Relaxed surfaces of NbS2 (R3m)

Miller indices refer to the conventional cell with roughly a = 3.4 Å, c = 19.1 Å. A slab's termination, or an adsorbate's site, needn't be the most stable one. Unless it was free, the lattice is the bulk crystal's, which may come from another functional.

A (0001) slab (8 Nb and 16 S atoms), relaxed in r2SCAN+rVV10 with the first 8 atoms held:
24
Lattice="3.3366 0 0 0 11.5823 0 0 0 24.0387" pbc="T T F"
S 1.668 2.888 10.521
S 0 5.784 10.509
S 1.668 8.679 10.521
S 0 11.575 10.509
S 0 1.912 13.518
S 1.668 4.809 13.53
S 0 7.704 13.518
S 1.668 10.6 13.53
S 1.668 2.888 7.389
S 0 5.785 7.401
S 1.668 8.679 7.389
S 0 11.576 7.401
Nb 0 1.919 8.956
Nb 1.668 4.802 8.956
Nb 0 7.71 8.956
Nb 1.668 10.593 8.956
Nb 1.668 0.943 15.082
Nb 0 3.827 15.081
Nb 1.668 6.735 15.082
Nb 0 9.618 15.081
S 0 1.913 16.65
S 1.668 4.809 16.638
S 0 7.704 16.65
S 1.668 10.6 16.638

A (11-20) slab (28 Nb and 56 S atoms), relaxed in r2SCAN+rVV10:
84
Lattice="11.5823 0 0 -1.9516 12.2555 0 0 0 26.4582" pbc="T T F"
S 0.852 4.437 7.475
S 6.643 4.437 7.475
S 0.882 7.845 7.473
S 6.673 7.845 7.473
Nb -0.674 6.157 7.613
Nb 5.117 6.157 7.613
S 3.765 4.594 8.987
S 9.557 4.594 8.987
Nb 1.807 6.134 9.046
Nb 7.598 6.134 9.046
S 3.76 7.683 8.994
S 9.551 7.683 8.994
S 1.897 1.677 9.165
S 7.688 1.677 9.165
S -0.078 10.54 9.186
S 5.713 10.54 9.186
Nb -1.613 12.249 9.273
Nb 4.178 12.249 9.273
S 4.781 1.537 10.65
S 10.572 1.537 10.65
Nb -0.967 6.135 10.682
Nb 4.824 6.135 10.682
S 2.83 10.7 10.66
S 8.621 10.7 10.66
Nb 0.873 12.245 10.712
Nb 6.664 12.245 10.712
S 0.93 4.578 10.751
S 6.721 4.578 10.751
S 0.935 7.682 10.759
S 6.726 7.682 10.759
Nb -1.897 12.253 12.324
Nb 3.895 12.253 12.324
S 1.96 1.535 12.444
S 7.751 1.535 12.444
S 3.846 4.576 12.365
S 9.637 4.576 12.365
Nb 1.918 6.128 12.414
Nb 7.709 6.128 12.414
S 3.842 7.678 12.368
S 9.634 7.678 12.368
S 0.005 10.706 12.447
S 5.796 10.706 12.447
S 4.855 1.534 14.011
S 10.647 1.534 14.011
Nb -0.967 6.129 14.037
Nb 4.824 6.129 14.037
S 2.901 10.706 14.006
S 8.692 10.706 14.006
S 0.952 4.571 14.094
S 6.743 4.571 14.094
S 0.949 7.683 14.091
S 6.741 7.683 14.091
Nb 0.998 12.252 14.13
Nb 6.79 12.252 14.13
S 3.825 4.584 15.703
S 9.617 4.584 15.703
S 3.829 7.675 15.696
S 9.621 7.675 15.696
Nb 3.77 12.244 15.742
Nb 9.561 12.244 15.742
S 1.886 1.536 15.805
S 7.677 1.536 15.805
Nb 1.92 6.134 15.781
Nb 7.712 6.134 15.781
S -0.066 10.698 15.793
S 5.725 10.698 15.793
Nb 1.283 12.246 17.181
Nb 7.074 12.246 17.181
S 4.792 1.675 17.29
S 10.583 1.675 17.29
S 2.819 10.537 17.267
S 8.61 10.537 17.267
Nb 4.702 6.133 17.415
Nb 10.493 6.133 17.415
S 0.871 4.591 17.474
S 6.662 4.591 17.474
S 0.866 7.684 17.467
S 6.657 7.684 17.467
Nb 2.217 6.155 18.847
Nb 8.008 6.155 18.847
S 3.747 4.436 18.979
S 9.538 4.436 18.979
S 3.777 7.842 18.983
S 9.569 7.842 18.983

A (1 0 -1 10) slab (28 Nb and 56 S atoms), relaxed in r2SCAN+rVV10 with the first 36 atoms held:
84
Lattice="13.3672 0 0 -6.6755 11.4157 0 0 0 25.1811" pbc="T T F"
S -3.315 7.31 10.494
S 0.026 7.303 10.504
S 3.369 7.31 10.494
S 6.71 7.303 10.504
Nb -1.642 5.66 11.296
Nb 1.711 5.666 11.299
Nb 5.042 5.66 11.296
Nb 8.394 5.666 11.299
S -1.649 3.191 11.584
S 1.693 3.197 11.574
S 5.035 3.191 11.584
S 8.376 3.197 11.574
S -4.98 9.75 12.046
S 1.703 9.75 12.046
S -1.64 9.742 12.056
S 5.044 9.742 12.056
Nb -3.308 8.099 12.848
Nb 3.376 8.099 12.848
Nb 0.045 8.105 12.851
Nb 6.729 8.105 12.851
S 0.027 5.636 13.125
S 3.369 5.63 13.135
S 6.711 5.636 13.125
S 10.053 5.63 13.135
S 0.029 0.773 13.598
S 3.37 0.766 13.608
S 6.713 0.773 13.598
S 10.054 0.766 13.608
Nb -4.974 10.539 14.4
Nb -1.621 10.544 14.403
Nb 1.71 10.539 14.4
Nb 5.063 10.544 14.403
S -1.639 8.075 14.677
S 1.703 8.069 14.687
S 5.045 8.075 14.677
S 8.387 8.069 14.687
S 0.023 2.357 7.41
S 3.363 2.356 7.416
S 6.706 2.357 7.41
S 10.047 2.356 7.416
S -3.316 10.581 7.373
S 0.026 10.579 7.37
S 3.368 10.58 7.374
S 6.708 10.579 7.37
Nb 1.687 0.665 8.237
Nb 5.034 0.666 8.238
Nb 8.37 0.665 8.237
Nb 11.717 0.666 8.238
S -1.648 4.853 8.938
S 1.693 4.853 8.944
S 5.036 4.853 8.938
S 8.377 4.853 8.944
Nb 0.032 3.213 9.751
Nb 3.369 3.222 9.756
Nb 6.715 3.213 9.751
Nb 10.052 3.222 9.756
S 0.024 0.75 10.107
S 6.707 0.75 10.107
S 3.365 0.755 10.105
S 10.049 0.755 10.105
S -1.64 3.201 15.102
S 1.708 3.195 15.095
S 5.043 3.202 15.108
S 8.388 3.195 15.096
Nb 0.024 1.473 15.925
Nb 3.387 1.472 15.932
Nb 6.706 1.472 15.926
Nb 10.07 1.473 15.931
S -3.298 10.449 16.223
S 3.386 10.449 16.224
S 0.049 10.453 16.228
S 6.732 10.454 16.228
Nb -1.633 3.804 17.336
Nb 1.693 3.765 17.323
Nb 5.051 3.799 17.346
Nb 8.377 3.762 17.325
S 1.704 1.503 17.846
S 5.046 1.515 17.846
S 8.39 1.501 17.845
S 11.731 1.521 17.844
S 0.04 5.199 18.118
S 3.362 5.169 18.138
S 6.725 5.183 18.146
S 10.045 5.174 18.128

A (01-18) slab (24 Nb and 48 S atoms), relaxed in r2SCAN+rVV10 with the first 24 atoms held:
72
Lattice="10.3963 0 0 -4.2672 12.6678 0 0 0 24.4242" pbc="T T F"
S 2.698 0.914 10.996
Nb 5.042 1.724 11.006
S 1.624 4.08 10.986
Nb 3.975 4.879 11.01
S 0.564 7.248 10.996
Nb 2.909 8.058 11.006
S -0.51 10.414 10.986
Nb 1.841 11.213 11.01
S 7.206 0.677 11.631
S 6.146 3.846 11.64
S 5.073 7.01 11.631
S 4.013 10.18 11.64
S 0.021 1.77 12.795
Nb 2.365 2.58 12.804
S -1.053 4.936 12.784
Nb 1.298 5.735 12.808
S -2.113 8.104 12.795
Nb 0.232 8.914 12.804
S -3.187 11.27 12.784
Nb -0.836 12.069 12.808
S 4.529 1.532 13.429
S 3.469 4.702 13.438
S 2.396 7.866 13.429
S 1.336 11.036 13.438
S 0.507 1.911 6.661
S -0.532 5.108 6.68
S -1.627 8.245 6.661
S -2.665 11.442 6.68
S 6.964 2.364 7.335
S 5.885 5.525 7.335
S 4.83 8.698 7.335
S 3.751 11.859 7.335
Nb 9.162 3.107 7.614
Nb 8.071 6.246 7.634
Nb 7.029 9.441 7.614
Nb 5.937 12.58 7.634
S 5.307 0.043 9.206
Nb 7.632 0.835 9.242
S 4.242 3.216 9.201
Nb 6.57 3.984 9.249
S 3.173 6.377 9.206
Nb 5.498 7.169 9.242
S 2.108 9.55 9.201
Nb 4.437 10.318 9.249
S 8.805 2.979 9.899
S 7.731 6.151 9.909
S 6.671 9.312 9.899
S 5.597 12.485 9.91
S 7.73 2.629 14.519
S 6.656 5.795 14.518
S 5.596 8.963 14.519
S 4.523 12.129 14.518
Nb 0.75 0.262 14.605
Nb -0.308 3.43 14.598
Nb -1.384 6.596 14.605
Nb -2.441 9.764 14.598
S 1.845 2.385 15.234
S 0.78 5.555 15.242
S -0.288 8.719 15.234
S -1.354 11.889 15.242
Nb 8.37 1.074 16.386
Nb 7.303 4.247 16.385
Nb 6.236 7.408 16.386
Nb 5.169 10.581 16.385
S 0.183 0.064 17.025
S -0.883 3.229 17.018
S -1.95 6.398 17.025
S -3.016 9.563 17.018
S 6.51 2.215 17.406
S 5.442 5.38 17.408
S 4.377 8.549 17.406
S 3.308 11.714 17.409
